Relaxed structures from a DFT study of an adatom of Sb on free-standing monolayer h-BN

They can include metastable forms and reference structures, such as a clean host or a free molecule. Learned potentials proposed many of the starting structures, and made any amorphous part.

A slab (B81N81Sb, net moment 3 μB), relaxed in HSE06:
163
Lattice="22.4557 0 0 -11.2278 19.4472 0 0 0 16" pbc="T T F"
B 0.002 -0.001 5.905
B 2.497 -0.001 5.893
B 4.992 -0.001 5.877
B 7.487 -0.001 5.863
B 9.982 -0.001 5.858
B 12.477 -0.001 5.865
B 14.972 -0.001 5.88
B 17.467 -0.001 5.896
B 19.963 -0.001 5.906
N 0.002 1.439 5.914
N 2.497 1.439 5.903
N 4.992 1.439 5.885
N 7.487 1.439 5.868
N 9.982 1.439 5.861
N 12.477 1.439 5.868
N 14.972 1.439 5.884
N 17.467 1.439 5.902
N 19.963 1.439 5.914
B -1.246 2.159 5.918
B 1.25 2.159 5.912
B 3.745 2.159 5.897
B 6.24 2.16 5.878
B 8.735 2.16 5.865
B 11.23 2.16 5.864
B 13.725 2.16 5.876
B 16.22 2.16 5.894
B 18.715 2.16 5.911
N -1.246 3.6 5.921
N 1.25 3.6 5.916
N 3.745 3.6 5.901
N 6.24 3.6 5.882
N 8.735 3.6 5.867
N 11.23 3.6 5.865
N 13.725 3.6 5.876
N 16.22 3.6 5.895
N 18.715 3.6 5.913
B -2.493 4.32 5.917
B 0.002 4.32 5.918
B 2.497 4.32 5.909
B 4.992 4.32 5.892
B 7.487 4.32 5.874
B 9.982 4.32 5.865
B 12.477 4.32 5.869
B 14.972 4.32 5.884
B 17.467 4.32 5.903
N -2.493 5.761 5.912
N 0.002 5.761 5.914
N 2.497 5.761 5.907
N 4.992 5.761 5.891
N 7.487 5.761 5.874
N 9.982 5.761 5.864
N 12.477 5.761 5.867
N 14.972 5.761 5.881
N 17.467 5.761 5.899
B -3.741 6.481 5.902
B -1.246 6.481 5.91
B 1.25 6.481 5.908
B 3.745 6.481 5.897
B 6.24 6.481 5.881
B 8.735 6.481 5.867
B 11.23 6.481 5.863
B 13.725 6.481 5.87
B 16.22 6.481 5.886
N -3.741 7.922 5.893
N -1.246 7.922 5.902
N 1.249 7.922 5.901
N 3.745 7.922 5.892
N 6.24 7.922 5.877
N 8.735 7.922 5.864
N 11.23 7.922 5.859
N 13.725 7.922 5.865
N 16.22 7.922 5.878
B -4.988 8.642 5.881
B -2.493 8.642 5.892
B 0.002 8.642 5.897
B 2.497 8.642 5.893
B 4.992 8.642 5.882
B 7.487 8.642 5.869
B 9.982 8.642 5.86
B 12.477 8.642 5.859
B 14.972 8.642 5.868
N -4.988 10.082 5.87
N -2.493 10.082 5.88
N 0.002 10.082 5.886
N 2.497 10.082 5.884
N 4.992 10.082 5.876
N 7.487 10.082 5.866
N 9.982 10.082 5.858
N 12.477 10.082 5.856
N 14.972 10.082 5.861
B -6.236 10.803 5.862
B -3.741 10.803 5.87
B -1.246 10.803 5.878
B 1.249 10.803 5.88
B 3.745 10.803 5.877
B 6.24 10.803 5.87
B 8.735 10.803 5.861
B 11.23 10.803 5.856
B 13.725 10.803 5.856
N -6.236 12.243 5.856
N -3.741 12.243 5.861
N -1.246 12.243 5.867
N 1.249 12.243 5.871
N 3.745 12.243 5.872
N 6.24 12.243 5.868
N 8.735 12.243 5.862
N 11.23 12.243 5.857
N 13.725 12.243 5.855
B -7.483 12.964 5.855
B -4.988 12.964 5.856
B -2.493 12.964 5.86
B 0.002 12.964 5.865
B 2.497 12.964 5.869
B 4.992 12.964 5.87
B 7.487 12.964 5.867
B 9.982 12.964 5.862
B 12.477 12.964 5.857
N -7.483 14.404 5.857
N -4.988 14.404 5.854
N -2.493 14.404 5.854
N 0.002 14.404 5.859
N 2.497 14.404 5.865
N 4.992 14.404 5.87
N 7.487 14.404 5.871
N 9.982 14.404 5.869
N 12.477 14.404 5.863
B -8.731 15.124 5.863
B -6.236 15.124 5.857
B -3.741 15.124 5.853
B -1.246 15.124 5.855
B 1.249 15.124 5.861
B 3.745 15.124 5.869
B 6.24 15.124 5.874
B 8.735 15.124 5.875
B 11.23 15.124 5.871
N -8.731 16.565 5.872
N -6.236 16.565 5.861
N -3.741 16.565 5.854
N -1.246 16.565 5.853
N 1.249 16.565 5.86
N 3.745 16.565 5.871
N 6.24 16.565 5.881
N 8.735 16.565 5.885
N 11.23 16.565 5.881
B -9.978 17.285 5.883
B -7.483 17.285 5.871
B -4.988 17.285 5.86
B -2.493 17.285 5.854
B 0.002 17.285 5.857
B 2.497 17.285 5.867
B 4.992 17.285 5.879
B 7.487 17.285 5.888
B 9.982 17.285 5.89
N -9.978 18.726 5.895
N -7.483 18.726 5.881
N -4.988 18.726 5.866
N -2.493 18.726 5.857
N 0.002 18.726 5.858
N 2.497 18.726 5.87
N 4.992 18.726 5.885
N 7.487 18.726 5.898
N 9.982 18.726 5.902
Sb 0.894 5.248 10.147

A slab (B81N81Sb, charge +2, net moment 1 μB), relaxed in HSE06:
163
Lattice="22.4557 0 0 -11.2278 19.4472 0 0 0 16" pbc="T T F"
B 7.486 0.002 6.617
B 9.982 -0.001 6.59
B 12.474 -0.001 6.591
B 14.97 0.002 6.616
N 7.485 1.441 6.615
N 9.98 1.441 6.588
N 12.476 1.441 6.588
N 14.971 1.441 6.615
B 6.244 2.162 6.641
B 8.733 2.161 6.596
B 11.228 2.163 6.583
B 13.723 2.161 6.596
B 16.212 2.162 6.639
N 6.239 3.602 6.632
N 8.734 3.602 6.59
N 11.228 3.601 6.578
N 13.722 3.602 6.59
N 16.217 3.602 6.63
B 7.488 4.324 6.602
B 9.982 4.321 6.579
B 12.473 4.321 6.579
B 14.968 4.324 6.602
N 4.992 5.763 6.631
N 7.486 5.762 6.592
N 9.981 5.762 6.574
N 12.475 5.762 6.574
N 14.97 5.762 6.592
N 17.464 5.763 6.63
B -3.747 6.487 6.639
B 3.747 6.487 6.64
B 6.242 6.483 6.602
B 8.733 6.482 6.578
B 11.228 6.484 6.57
B 13.723 6.482 6.578
B 16.214 6.483 6.602
N -3.743 7.922 6.615
N -1.248 7.921 6.639
N 1.248 7.921 6.639
N 3.743 7.922 6.615
N 6.239 7.923 6.59
N 8.733 7.923 6.574
N 11.228 7.923 6.569
N 13.723 7.923 6.574
N 16.217 7.924 6.59
B -4.991 8.643 6.596
B -2.497 8.643 6.616
B 0 8.645 6.628
B 2.497 8.643 6.617
B 4.991 8.643 6.596
B 7.486 8.645 6.579
B 9.982 8.642 6.57
B 12.474 8.642 6.57
B 14.97 8.645 6.579
N -4.99 10.084 6.588
N -2.495 10.083 6.6
N 0 10.082 6.606
N 2.495 10.083 6.6
N 4.99 10.084 6.588
N 7.485 10.084 6.579
N 9.981 10.083 6.574
N 12.475 10.083 6.574
N 14.971 10.084 6.578
B -6.239 10.803 6.583
B -3.743 10.806 6.59
B -1.246 10.803 6.598
B 1.247 10.803 6.598
B 3.743 10.806 6.591
B 6.239 10.803 6.583
B 8.731 10.802 6.579
B 11.228 10.804 6.578
B 13.725 10.802 6.579
N -6.238 12.244 6.588
N -3.743 12.244 6.588
N -1.247 12.244 6.591
N 1.248 12.244 6.591
N 3.743 12.244 6.589
N 6.238 12.244 6.589
N 8.733 12.244 6.591
N 11.228 12.244 6.593
N 13.723 12.244 6.59
B -7.485 12.964 6.596
B -4.989 12.964 6.59
B -2.497 12.964 6.589
B 0 12.966 6.589
B 2.497 12.964 6.589
B 4.989 12.964 6.591
B 7.485 12.964 6.596
B 9.982 12.961 6.602
B 12.474 12.961 6.602
N -7.486 14.405 6.616
N -4.991 14.406 6.599
N -2.495 14.406 6.59
N 0 14.405 6.588
N 2.496 14.406 6.591
N 4.991 14.406 6.6
N 7.486 14.405 6.616
N 9.981 14.404 6.632
N 12.475 14.404 6.632
B -8.731 15.12 6.641
B -6.239 15.124 6.617
B -3.743 15.127 6.597
B -1.246 15.125 6.589
B 1.246 15.125 6.589
B 3.743 15.127 6.598
B 6.239 15.124 6.617
B 8.731 15.12 6.641
N -6.239 16.567 6.64
N -3.744 16.567 6.606
N -1.248 16.566 6.59
N 1.248 16.566 6.591
N 3.744 16.567 6.607
N 6.24 16.567 6.639
B -4.989 17.286 6.628
B -2.497 17.286 6.597
B 0 17.288 6.589
B 2.497 17.286 6.598
B 4.989 17.286 6.628
N -4.992 18.728 6.64
N -2.496 18.727 6.599
N 0 18.727 6.588
N 2.496 18.727 6.6
N 4.992 18.728 6.639
B 4.994 0.001 6.681
B 17.462 0.001 6.678
N 4.991 1.442 6.684
N 17.465 1.442 6.681
B 3.757 2.167 6.735
B 18.699 2.167 6.73
N 3.745 3.602 6.713
N 18.711 3.602 6.709
B 2.508 4.331 6.733
B 4.997 4.326 6.655
B 17.459 4.326 6.653
B 19.948 4.331 6.731
N -2.496 5.762 6.681
N 0 5.759 6.718
N 2.497 5.762 6.682
B -1.25 6.485 6.679
B 1.25 6.485 6.679
B 11.228 15.117 6.656
N -8.733 16.565 6.684
N 8.734 16.565 6.683
N 11.228 16.564 6.713
B -7.484 17.283 6.682
B 7.484 17.283 6.679
B 9.979 17.271 6.734
B 12.477 17.271 6.735
N -7.488 18.728 6.722
N 7.488 18.728 6.718
N 2.497 1.442 6.826
N 19.959 1.442 6.821
N -1.25 3.602 6.821
N 1.25 3.602 6.823
B 0 4.334 6.791
N -9.98 18.724 6.826
N 9.981 18.724 6.823
B -8.722 19.441 6.795
B 8.722 19.441 6.791
B 1.288 2.184 6.909
B 21.168 2.184 6.906
B 11.228 19.4 6.909
N 0 1.44 7.157
Sb -0.003 1.443 9.431

A slab (B81N81Sb, charge -1), relaxed in r2SCAN+rVV10:
163
Lattice="22.4948 0 0 -11.2474 19.4811 0 0 0 16" pbc="T T F"
B 9.998 -0.001 6.649
N -3.749 7.938 6.635
N -1.249 7.938 6.63
N 1.25 7.938 6.631
N 3.749 7.937 6.639
N 6.248 7.937 6.649
N 16.247 7.937 6.644
B -4.998 8.658 6.632
B -2.499 8.657 6.62
B 0 8.657 6.618
B 2.499 8.658 6.626
B 4.998 8.659 6.641
B 14.998 8.659 6.648
N -4.998 10.101 6.618
N -2.499 10.102 6.599
N 0 10.102 6.596
N 2.499 10.101 6.61
N 4.998 10.101 6.638
N 14.998 10.101 6.647
B -6.248 10.824 6.635
B -3.749 10.823 6.606
B -1.249 10.822 6.592
B 1.25 10.823 6.599
B 3.749 10.824 6.625
N -6.247 12.265 6.642
N -3.748 12.266 6.604
N -1.249 12.266 6.586
N 1.249 12.266 6.595
N 3.748 12.265 6.63
B -4.999 12.988 6.628
B -2.499 12.987 6.597
B 0 12.987 6.592
B 2.5 12.988 6.617
N -4.997 14.429 6.64
N -2.499 14.43 6.604
N 0 14.43 6.599
N 2.498 14.429 6.629
B -3.75 15.152 6.628
B -1.249 15.152 6.606
B 1.251 15.152 6.62
N -3.748 16.594 6.643
N -1.249 16.594 6.619
N 1.249 16.594 6.635
B -2.5 17.316 6.636
B 0.001 17.316 6.632
N -2.499 18.759 6.649
N 0 18.759 6.645
B 7.496 -0.002 6.674
B 12.5 -0.002 6.668
N 4.999 1.442 6.744
N 7.498 1.442 6.679
N 9.998 1.442 6.655
N 12.498 1.442 6.674
N 14.997 1.442 6.738
B 6.244 2.162 6.705
B 8.747 2.163 6.665
B 11.249 2.163 6.663
B 13.751 2.162 6.701
N 3.749 3.608 6.74
N 6.248 3.607 6.693
N 8.748 3.607 6.662
N 11.248 3.607 6.661
N 13.748 3.607 6.69
N 16.247 3.608 6.738
B 2.495 4.326 6.733
B 4.995 4.326 6.702
B 7.496 4.328 6.671
B 9.998 4.328 6.658
B 12.5 4.328 6.67
B 15.001 4.326 6.7
B 17.501 4.326 6.733
N -2.499 5.775 6.692
N 0 5.775 6.69
N 2.499 5.773 6.684
N 4.998 5.772 6.672
N 7.498 5.772 6.66
N 9.998 5.772 6.655
N 12.498 5.772 6.661
N 14.997 5.772 6.674
N 17.497 5.773 6.686
B -3.747 6.492 6.671
B -1.249 6.492 6.67
B 1.248 6.492 6.668
B 3.747 6.492 6.665
B 6.247 6.493 6.66
B 8.747 6.494 6.657
B 11.248 6.494 6.658
B 13.749 6.493 6.662
B 16.249 6.492 6.668
N 8.748 7.937 6.659
N 11.248 7.937 6.661
N 13.748 7.937 6.654
B 7.498 8.66 6.659
B 9.998 8.661 6.669
B 12.498 8.66 6.663
N 7.498 10.102 6.671
N 9.998 10.102 6.691
N 12.498 10.102 6.677
B 6.249 10.825 6.663
B 8.748 10.828 6.7
B 11.248 10.828 6.703
B 13.747 10.825 6.672
N 6.247 12.265 6.683
N 8.748 12.266 6.738
N 11.248 12.266 6.742
N 13.749 12.265 6.693
B -7.498 12.989 6.679
B 5 12.989 6.667
B 7.499 12.992 6.731
B 12.497 12.992 6.739
N -7.495 14.429 6.702
N 4.997 14.429 6.689
B -6.249 15.152 6.682
B 3.751 15.153 6.669
N -6.246 16.593 6.702
N 3.747 16.593 6.691
B -5.001 17.316 6.68
B 2.502 17.316 6.67
N -4.998 18.758 6.694
N 2.499 18.758 6.686
B -6.253 19.478 6.741
B 3.754 19.478 6.733
N 17.494 1.444 6.847
B 3.742 2.16 6.782
B 16.254 2.16 6.778
N -1.25 3.612 6.784
N 1.25 3.611 6.772
N 18.746 3.612 6.771
B -2.497 4.327 6.751
B -0.002 4.327 6.751
B 9.998 12.996 6.78
N 7.495 14.428 6.771
N 9.998 14.428 6.849
N 12.501 14.428 6.778
B -8.749 15.154 6.76
B 6.25 15.155 6.75
N -8.744 16.592 6.792
N 6.245 16.592 6.783
B -7.501 17.316 6.761
B 5.002 17.316 6.751
N -7.494 18.757 6.779
N 4.995 18.758 6.771
N 2.501 1.444 6.852
N 0.003 1.457 6.936
N 19.993 1.457 6.934
B -1.25 2.163 6.891
B 1.242 2.162 6.856
B 18.754 2.162 6.853
B 8.746 15.16 6.854
B 11.25 15.16 6.858
N 8.737 16.585 6.934
N 11.258 16.585 6.937
B -9.998 17.317 6.896
B 7.499 17.317 6.89
N -9.984 18.755 6.939
N 7.485 18.755 6.934
B -8.754 19.475 6.86
B 6.255 19.475 6.853
B 0.018 0.011 7.145
B 19.977 0.011 7.142
B 9.998 17.295 7.142
N 9.998 18.759 7.084
Sb 9.994 18.761 9.414

A slab (B81N81Sb, charge -1), relaxed in HSE06:
163
Lattice="22.4557 0 0 -11.2278 19.4472 0 0 0 16" pbc="T T F"
B 7.483 -0.002 6.647
B 9.98 -0.001 6.632
N 9.98 1.44 6.638
B 8.731 2.159 6.644
B 11.229 2.159 6.648
N 8.733 3.601 6.645
N 11.228 3.601 6.647
B 9.98 4.321 6.644
N 7.485 5.762 6.648
N 9.98 5.762 6.643
N 12.476 5.762 6.648
B 8.732 6.483 6.647
B 11.229 6.483 6.645
B 13.725 6.482 6.648
N -3.742 7.924 6.631
N -1.248 7.925 6.632
N 1.247 7.924 6.636
N 3.742 7.924 6.641
N 6.237 7.923 6.646
N 11.228 7.923 6.648
N 13.723 7.923 6.64
N 16.219 7.923 6.633
B -4.989 8.643 6.624
B -2.495 8.643 6.621
B 0 8.643 6.625
B 2.494 8.643 6.633
B 4.989 8.644 6.643
B 12.476 8.645 6.648
B 14.971 8.644 6.634
N -4.99 10.084 6.61
N -2.495 10.084 6.602
N 0 10.084 6.607
N 2.494 10.084 6.622
N 4.989 10.084 6.643
N 14.971 10.084 6.63
B -6.237 10.805 6.62
B -3.742 10.804 6.602
B -1.248 10.804 6.6
B 1.247 10.804 6.612
B 3.742 10.805 6.635
N -6.236 12.244 6.622
N -3.742 12.244 6.597
N -1.248 12.244 6.593
N 1.247 12.244 6.609
N 3.741 12.244 6.64
B -4.99 12.965 6.612
B -2.495 12.965 6.595
B 0 12.965 6.601
B 2.495 12.965 6.628
N -4.989 14.404 6.618
N -2.495 14.405 6.597
N -0.001 14.405 6.604
N 2.493 14.404 6.636
B -3.743 15.125 6.611
B -1.248 15.125 6.603
B 1.248 15.125 6.624
N -3.742 16.565 6.62
N -1.248 16.565 6.61
N 1.247 16.565 6.633
B -2.496 17.286 6.618
B 0.001 17.286 6.625
N -2.495 18.726 6.628
N 0 18.726 6.633
B 12.478 -0.002 6.656
N 4.99 1.44 6.711
N 7.485 1.44 6.653
N 12.476 1.44 6.66
N 14.97 1.44 6.722
B 6.233 2.158 6.678
B 13.727 2.158 6.686
N 3.742 3.602 6.716
N 6.237 3.601 6.671
N 13.724 3.601 6.675
N 16.219 3.602 6.721
B -2.493 4.319 6.739
B -0.002 4.319 6.738
B 2.491 4.319 6.716
B 4.986 4.319 6.683
B 7.483 4.32 6.654
B 12.478 4.32 6.656
B 14.975 4.319 6.685
B 17.47 4.319 6.718
N -2.495 5.765 6.684
N 0 5.765 6.684
N 2.495 5.764 6.676
N 4.989 5.762 6.662
N 14.971 5.762 6.66
N 17.466 5.764 6.674
B -3.741 6.481 6.663
B -1.248 6.481 6.667
B 1.246 6.481 6.665
B 3.74 6.481 6.659
B 6.236 6.482 6.652
B 16.22 6.481 6.656
N 8.733 7.923 6.65
B 7.485 8.645 6.654
B 9.98 8.646 6.657
N 7.485 10.084 6.666
N 9.98 10.084 6.676
N 12.476 10.084 6.657
B 6.237 10.807 6.664
B 8.733 10.809 6.688
B 11.228 10.809 6.683
B 13.723 10.807 6.651
N 6.236 12.244 6.682
N 8.732 12.245 6.724
N 11.228 12.245 6.718
N 13.724 12.244 6.666
B -7.486 12.967 6.653
B 4.99 12.967 6.671
B 7.485 12.97 6.723
B 12.475 12.97 6.711
N -7.483 14.404 6.67
N 4.987 14.404 6.69
N 12.479 14.403 6.748
B -8.734 15.128 6.728
B -6.239 15.126 6.652
B 3.744 15.126 6.672
B 6.239 15.128 6.745
N -6.235 16.565 6.669
N 3.74 16.564 6.688
B -7.488 17.286 6.726
B -4.992 17.286 6.65
B 2.497 17.285 6.666
B 4.993 17.286 6.744
N -7.482 18.725 6.744
N -4.989 18.726 6.662
N 2.494 18.726 6.676
B -6.242 19.445 6.706
B 3.747 19.445 6.72
N 2.497 1.441 6.819
N 17.464 1.441 6.829
B 1.24 2.159 6.832
B 3.735 2.156 6.751
B 16.226 2.156 6.76
B 18.721 2.159 6.838
N -1.247 3.606 6.77
N 1.248 3.605 6.753
N 18.713 3.605 6.756
B 9.98 12.973 6.759
N 7.482 14.403 6.761
N 9.98 14.403 6.827
B 8.731 15.134 6.84
B 11.23 15.134 6.833
N -8.729 16.564 6.76
N 6.233 16.564 6.777
N 4.987 18.725 6.76
B -8.739 19.441 6.827
B 6.244 19.441 6.84
N 0.003 1.454 6.915
N 19.958 1.454 6.921
B -1.247 2.16 6.876
N 8.722 16.557 6.923
N 11.239 16.557 6.916
B -9.981 17.287 6.87
B 7.486 17.287 6.881
N -9.967 18.722 6.912
N 7.472 18.722 6.924
B 0.018 0.01 7.118
B 19.944 0.01 7.123
B 9.981 17.267 7.122
N 9.981 18.727 7.071
Sb 9.987 18.726 9.407

A slab (B81N81Sb, charge -2, net moment 1 μB), relaxed in r2SCAN+rVV10:
163
Lattice="22.4948 0 0 -11.2474 19.4811 0 0 0 16" pbc="T T F"
N -1.249 12.266 6.345
N 1.25 12.266 6.346
B 0 12.987 6.345
N 0 14.43 6.346
B 7.495 -0.001 6.416
B 9.997 -0.001 6.385
B 12.499 -0.001 6.383
B 15.001 -0.002 6.41
N 7.498 1.442 6.426
N 9.998 1.442 6.394
N 12.498 1.442 6.391
N 14.998 1.442 6.418
B 8.745 2.163 6.411
B 11.248 2.163 6.394
B 13.75 2.163 6.405
B 16.254 2.161 6.449
N 6.248 3.607 6.45
N 8.748 3.607 6.413
N 11.248 3.607 6.399
N 13.748 3.607 6.407
N 16.248 3.607 6.44
B 7.495 4.327 6.425
B 9.997 4.328 6.405
B 12.499 4.328 6.402
B 15.001 4.327 6.417
B 17.503 4.325 6.448
N -2.498 5.773 6.424
N 0 5.775 6.429
N 2.499 5.773 6.431
N 4.998 5.772 6.426
N 7.498 5.772 6.414
N 9.998 5.772 6.404
N 12.498 5.772 6.401
N 14.998 5.772 6.406
N 17.498 5.772 6.417
B -3.745 6.491 6.408
B -1.248 6.491 6.411
B 1.249 6.491 6.414
B 3.746 6.491 6.416
B 6.246 6.492 6.412
B 8.747 6.493 6.405
B 11.248 6.494 6.401
B 13.749 6.493 6.4
B 16.25 6.492 6.403
N -3.748 7.937 6.382
N -1.249 7.938 6.379
N 1.25 7.938 6.382
N 3.749 7.937 6.389
N 6.248 7.937 6.395
N 8.748 7.937 6.401
N 11.248 7.937 6.402
N 13.748 7.937 6.396
N 16.247 7.937 6.388
B -4.997 8.658 6.38
B -2.498 8.657 6.372
B 0 8.657 6.371
B 2.499 8.657 6.377
B 4.998 8.658 6.386
B 7.498 8.659 6.396
B 9.998 8.66 6.404
B 12.498 8.66 6.402
B 14.998 8.659 6.391
N -4.998 10.102 6.37
N -2.499 10.102 6.357
N 0 10.102 6.354
N 2.499 10.102 6.36
N 4.999 10.102 6.375
N 7.498 10.102 6.394
N 9.998 10.102 6.41
N 12.498 10.102 6.409
N 14.997 10.102 6.39
B -6.248 10.824 6.381
B -3.748 10.823 6.361
B -1.249 10.823 6.351
B 1.25 10.823 6.352
B 3.749 10.823 6.364
B 6.249 10.824 6.385
B 8.748 10.826 6.408
B 11.248 10.827 6.421
B 13.747 10.826 6.406
N -6.248 12.266 6.384
N -3.748 12.266 6.357
N 3.749 12.266 6.36
N 6.248 12.266 6.387
N 8.748 12.267 6.422
N 11.248 12.267 6.444
N 13.747 12.267 6.42
B -7.498 12.991 6.411
B -4.999 12.989 6.374
B -2.499 12.988 6.351
B 2.5 12.988 6.353
B 4.999 12.989 6.376
B 7.499 12.991 6.413
N -7.497 14.431 6.427
N -4.997 14.43 6.381
N -2.498 14.43 6.354
N 2.499 14.43 6.355
N 4.998 14.43 6.382
N 7.497 14.431 6.428
B -6.25 15.154 6.413
B -3.75 15.152 6.372
B -1.25 15.152 6.352
B 1.25 15.152 6.352
B 3.75 15.152 6.372
B 6.25 15.154 6.413
N -6.246 16.594 6.431
N -3.748 16.594 6.383
N -1.249 16.594 6.36
N 1.25 16.594 6.359
N 3.748 16.594 6.381
N 6.247 16.594 6.429
B -5.001 17.317 6.415
B -2.5 17.316 6.377
B 0 17.316 6.364
B 2.501 17.316 6.375
B 5.002 17.316 6.412
N -4.998 18.759 6.432
N -2.499 18.759 6.389
N 0 18.759 6.373
N 2.5 18.759 6.385
N 4.999 18.758 6.426
N 4.998 1.442 6.498
N 17.498 1.442 6.489
B 3.737 2.158 6.547
B 6.242 2.161 6.459
B 18.758 2.157 6.538
N -1.249 3.61 6.507
N 1.249 3.61 6.511
N 3.748 3.607 6.498
N 18.748 3.607 6.488
B -2.493 4.324 6.474
B 0 4.325 6.485
B 2.494 4.324 6.481
B 4.993 4.325 6.459
B 9.999 12.995 6.453
B 12.497 12.995 6.452
N 9.998 14.432 6.492
N 12.498 14.432 6.492
B -8.749 15.16 6.477
B 8.75 15.16 6.477
B 11.248 15.166 6.542
N -8.745 16.594 6.51
N 8.746 16.594 6.509
B -7.502 17.319 6.488
B 7.502 17.319 6.485
N -7.496 18.758 6.513
N 7.497 18.758 6.507
B -6.255 19.479 6.482
B 6.256 19.478 6.475
N 2.5 1.443 6.632
N 19.996 1.443 6.626
B -1.234 2.157 6.621
B 1.235 2.157 6.624
N 11.248 16.595 6.628
B -9.996 17.333 6.623
B 9.997 17.333 6.622
B -8.762 19.471 6.626
B 8.762 19.471 6.621
N 0 1.458 6.72
N -9.984 18.752 6.722
N 9.985 18.752 6.72
B 0 0 7.107
Sb -0.003 0.004 9.655

A slab (B81N81Sb, charge +1, net moment 2 μB), relaxed in HSE06:
163
Lattice="22.4557 0 0 -11.2278 19.4472 0 0 0 16" pbc="T T F"
N 7.489 1.438 6.639
N 9.985 1.438 6.628
N 12.481 1.438 6.634
B 8.739 2.158 6.633
B 11.233 2.158 6.629
B 13.728 2.158 6.643
N 8.737 3.599 6.633
N 11.233 3.599 6.628
N 13.729 3.599 6.644
B 7.494 4.319 6.646
B 9.987 4.319 6.627
B 12.48 4.319 6.633
N 7.491 5.76 6.645
N 9.986 5.76 6.624
N 12.481 5.76 6.629
B 8.741 6.481 6.629
B 11.233 6.481 6.621
B 13.725 6.481 6.638
N 8.739 7.921 6.623
N 11.233 7.92 6.616
N 13.728 7.921 6.631
B 7.496 8.643 6.634
B 9.987 8.642 6.614
B 12.479 8.642 6.618
B 14.971 8.643 6.643
N 7.492 10.081 6.626
N 9.986 10.081 6.61
N 12.48 10.081 6.612
N 14.975 10.081 6.633
B -6.237 10.804 6.642
B 6.248 10.804 6.637
B 8.741 10.802 6.614
B 11.233 10.802 6.607
B 13.726 10.802 6.617
N -6.233 12.242 6.631
N 6.244 12.242 6.629
N 8.739 12.241 6.611
N 11.233 12.241 6.605
N 13.728 12.241 6.612
B -7.482 12.962 6.618
B -4.988 12.963 6.637
B 4.999 12.964 6.637
B 7.493 12.962 6.618
B 9.987 12.961 6.607
B 12.48 12.961 6.607
N -7.48 14.402 6.616
N -4.985 14.402 6.628
N -2.49 14.401 6.643
N 2.501 14.401 6.646
N 4.996 14.402 6.632
N 7.491 14.402 6.619
N 9.986 14.402 6.611
N 12.481 14.402 6.61
B -8.728 15.12 6.615
B -6.233 15.122 6.621
B -3.738 15.123 6.632
B -1.243 15.123 6.642
B 1.253 15.123 6.644
B 3.749 15.123 6.637
B 6.244 15.122 6.627
B 8.739 15.12 6.619
B 11.233 15.119 6.614
N -8.728 16.562 6.624
N -6.233 16.562 6.624
N -3.738 16.563 6.628
N -1.242 16.562 6.633
N 1.253 16.562 6.637
N 3.749 16.563 6.636
N 6.244 16.562 6.633
N 8.739 16.562 6.63
N 11.233 16.562 6.628
B -9.975 17.277 6.635
B -7.48 17.28 6.63
B -4.985 17.282 6.627
B -2.49 17.283 6.629
B 0.005 17.283 6.633
B 2.501 17.283 6.636
B 4.996 17.282 6.638
B 7.491 17.279 6.639
B 9.986 17.277 6.639
N -7.481 18.723 6.646
N -4.986 18.724 6.634
N -2.49 18.724 6.628
N 0.005 18.724 6.63
N 2.501 18.724 6.637
N 4.997 18.724 6.647
B -6.232 19.441 6.647
B -3.737 19.443 6.633
B -1.242 19.444 6.628
B 1.253 19.444 6.633
B 3.748 19.443 6.645
N 0.005 1.435 6.729
N 2.5 1.436 6.702
N 4.993 1.438 6.666
N 14.978 1.438 6.652
N 17.473 1.438 6.681
N 19.967 1.436 6.711
B 1.256 2.139 6.744
B 21.211 2.139 6.749
B 3.751 2.152 6.7
B 6.245 2.157 6.656
B 16.222 2.157 6.671
B 18.716 2.152 6.712
N 3.746 3.599 6.733
N 6.241 3.6 6.666
N 16.225 3.6 6.681
N 18.721 3.599 6.745
B 5.002 4.319 6.699
B 14.973 4.319 6.66
B 17.464 4.319 6.712
N 4.997 5.761 6.7
N 14.976 5.76 6.657
N 17.47 5.76 6.713
B 3.765 6.486 6.742
B 6.251 6.482 6.665
B 16.216 6.482 6.678
N -3.739 7.921 6.736
N 3.75 7.921 6.726
N 6.245 7.921 6.658
N 16.222 7.921 6.669
B 5.005 8.646 6.679
B 17.461 8.646 6.689
B 2.515 8.651 6.747
N -4.986 10.081 6.669
N -2.491 10.081 6.712
N 0.006 10.078 6.743
N 2.502 10.081 6.708
N 4.997 10.081 6.662
B -3.744 10.806 6.677
B -1.246 10.806 6.711
B 1.257 10.806 6.71
B 3.755 10.806 6.673
N -3.738 12.241 6.656
N -1.242 12.239 6.68
N 1.253 12.239 6.679
N 3.749 12.241 6.655
B -2.492 12.964 6.659
B 0.005 12.964 6.67
B 2.503 12.964 6.659
N 0.005 14.4 6.651
N -9.975 18.722 6.66
N 7.491 18.723 6.657
N 9.986 18.722 6.664
B -8.726 19.436 6.667
B 6.242 19.441 6.66
B 8.737 19.436 6.675
B 11.233 19.433 6.681
N -1.242 3.595 6.826
N 1.253 3.595 6.821
B 2.512 4.312 6.794
B 19.955 4.312 6.802
N -2.492 5.76 6.827
N 2.503 5.76 6.82
B 18.702 6.486 6.752
N -1.244 7.921 6.827
N 1.256 7.921 6.824
B -2.504 8.651 6.752
B 0.006 8.653 6.801
B 0.006 4.269 6.9
B -1.285 6.504 6.902
B 1.296 6.504 6.899
N 0.006 5.759 7.144
Sb 0.009 5.758 9.395
